Relaxed crystal structures

TaSi (Fm-3m), relaxed in r2SCAN:
{"group": "Fm-3m", "cell": {"a": 5.127}, "sites": [["Ta", "4a", 0, 0, 0], ["Si", "4b", 0.5, 0.5, 0.5]]}

TaS (Fm-3m), relaxed in r2SCAN:
{"group": "Fm-3m", "cell": {"a": 5.008}, "sites": [["Ta", "4a", 0, 0, 0], ["S", "4b", 0.5, 0.5, 0.5]]}

Ta2CCl2 (P-3m1), relaxed in r2SCAN:
{"group": "P-3m1", "cell": {"a": 3.379, "c": 8.901}, "sites": [["C", "1a", 0, 0, 0], ["Ta", "2d", "1/3", "2/3", 0.111], ["Cl", "2d", "1/3", "2/3", 0.6866]]}

Ta4Nb2C5 (C2/m), relaxed in LDA:
{"group": "C2/m", "cell": {"a": 5.399, "b": 9.331, "c": 5.389, "beta": 109.46}, "sites": [["Ta", "8j", 0.2424, 0.1739, 0.2469], ["Nb", "4i", 0.2393, 0, 0.7602], ["C", "2a", 0, 0, 0], ["C", "4g", 0, 0.3312, 0], ["C", "4h", 0, 0.1665, 0.5]]}
